Relaxed structures from a DFT study of these cases:
- the (210) surface of RuAl (Pm-3m)
- the (211) surface of RuAl (Pm-3m)
- the (111) surface of RuAl (Pm-3m)
- the (100) surface of RuAl (Pm-3m)
- the (110) surface of RuAl (Pm-3m)

They can include metastable forms and reference structures, such as a clean host or a free molecule. Learned potentials proposed many of the starting structures, and made any amorphous part.

A slab (6 Al and 5 Ru atoms), relaxed in rev-vdW-DF2 with the first atom held:
11
Lattice="2.9928 0 0 0 2.9928 0 0 0 28" pbc="T T F"
Ru 1.496 1.496 13.482
Al 0 0 6.19
Ru 1.496 1.496 7.437
Al 0 0 9.01
Ru 1.496 1.496 10.492
Al 0 0 11.98
Al 0 0 14.984
Ru 1.496 1.496 16.472
Al 0 0 17.954
Ru 1.496 1.496 19.527
Al 0 2.992 20.774

A slab (5 Al and 6 Ru atoms), relaxed in rev-vdW-DF2 with the first atom held:
11
Lattice="2.9928 0 0 0 2.9928 0 0 0 28" pbc="T T F"
Al 0 0 13.482
Ru 1.496 1.496 6.121
Al 0 0 7.53
Ru 1.496 1.496 8.995
Al 0 0 10.508
Ru 1.496 1.496 11.978
Ru 1.496 1.496 14.986
Al 0 0 16.456
Ru 1.496 1.496 17.97
Al 0 0 19.435
Ru 1.496 1.496 20.844

A slab (7 Al and 7 Ru atoms), relaxed in rev-vdW-DF2 with the first 2 atoms held:
14
Lattice="2.9928 0 0 0 4.2325 0 0 0 26" pbc="T T F"
Ru 1.496 0 12.349
Al 0 2.116 12.349
Ru 1.496 2.114 6.03
Al 0 4.23 6.008
Al 2.992 2.115 8.124
Ru 1.497 4.232 8.126
Ru 1.497 2.115 10.228
Al 0.001 4.231 10.231
Ru 1.496 2.115 14.469
Al 2.992 4.231 14.467
Ru 1.496 0 16.571
Al 2.992 2.117 16.572
Ru 1.495 2.115 18.665
Al 0 4.231 18.689

A slab (8 Al and 7 Ru atoms), relaxed in rev-vdW-DF2 with the first 3 atoms held:
15
Lattice="4.2325 0 0 -2.1162 3.6654 0 0 0 26" pbc="T T F"
Al 0 2.444 11.184
Ru 0 0 12.048
Al 2.116 1.222 12.912
Al 0 2.444 6.116
Ru 0 0.001 6.838
Al 2.116 1.222 7.739
Ru 0 2.444 8.613
Al 0 0 9.443
Ru 2.116 1.222 10.31
Ru 0 2.444 13.785
Al 4.232 0 14.652
Ru 2.115 1.222 15.483
Al -0.001 2.444 16.356
Ru 4.231 0 17.257
Al 2.115 1.222 17.98

A slab (7 Al and 8 Ru atoms), relaxed in rev-vdW-DF2 with the first 3 atoms held:
15
Lattice="4.2325 0 0 -2.1162 3.6654 0 0 0 26" pbc="T T F"
Ru 2.116 1.222 11.184
Al 0 2.444 12.048
Ru 0 0 12.912
Ru 2.118 1.222 6.194
Al 0.002 2.444 6.866
Ru 0.001 0 7.645
Al 2.117 1.222 8.651
Ru 0.001 2.444 9.456
Al 0 0 10.289
Al 2.117 1.222 13.806
Ru 0.001 2.444 14.64
Al 0.001 0 15.444
Ru 2.118 1.222 16.45
Al 0.002 2.444 17.23
Ru 0.002 0 17.902

A slab (10 Al and 9 Ru atoms), relaxed in rev-vdW-DF2 with the first 5 atoms held:
19
Lattice="2.9928 0 0 0 6.6921 0 0 0 26" pbc="T T F"
Ru 1.496 3.346 10.684
Al 0 5.354 11.354
Ru 1.496 0.669 12.023
Al 0 2.677 12.692
Ru 1.496 4.684 13.361
Al 0 2.865 6.146
Ru 1.496 4.748 6.709
Al 0 0.01 7.357
Ru 1.496 1.984 7.954
Al 0 4.029 8.701
Ru 1.496 6.036 9.364
Al 0 1.343 10.007
Al 0 6.687 14.039
Ru 1.497 1.994 14.681
Al 0 4.002 15.344
Ru 1.497 6.046 16.093
Al 0 1.329 16.687
Ru 1.496 3.283 17.337
Al 0 5.166 17.9

A slab (9 Al and 10 Ru atoms), relaxed in rev-vdW-DF2 with the first 5 atoms held:
19
Lattice="2.9928 0 0 0 6.6921 0 0 0 26" pbc="T T F"
Al 0 1.338 10.684
Ru 1.496 3.346 11.354
Al 0 5.354 12.023
Ru 1.496 0.669 12.692
Al 0 2.677 13.361
Ru 1.496 0.555 6.19
Al 0 2.698 6.707
Ru 1.496 4.785 7.266
Al 0 0.025 8.129
Ru 1.496 2.034 8.673
Al 0 4.029 9.315
Ru 1.496 6.01 10.041
Ru 1.496 4.698 14.005
Al 0 6.678 14.731
Ru 1.496 1.981 15.373
Al 0 3.99 15.917
Ru 1.496 5.923 16.779
Al 0 1.318 17.339
Ru 1.496 3.46 17.856

A slab (11 Al and 11 Ru atoms), relaxed in rev-vdW-DF2 with the first 6 atoms held:
22
Lattice="4.2325 0 0 0 5.1837 0 0 0 26" pbc="T T F"
Ru 2.116 0.864 10.887
Al 2.116 3.456 10.887
Al 0 0 12.109
Ru 0 2.592 12.109
Al 2.116 1.728 13.331
Ru 2.116 4.32 13.331
Al 2.116 1.816 6.074
Ru 2.116 4.389 6.119
Ru 0 0.785 7.149
Al 0 3.387 7.217
Al 2.116 0.006 8.485
Ru 2.116 2.59 8.464
Al 0 1.709 9.638
Ru 0 4.306 9.667
Ru 0 0.875 14.551
Al 0 3.473 14.58
Al 2.116 5.175 15.733
Ru 2.116 2.591 15.754
Al 4.232 1.792 17.001
Ru 0 4.394 17.069
Ru 2.116 0.789 18.099
Al 2.116 3.363 18.144
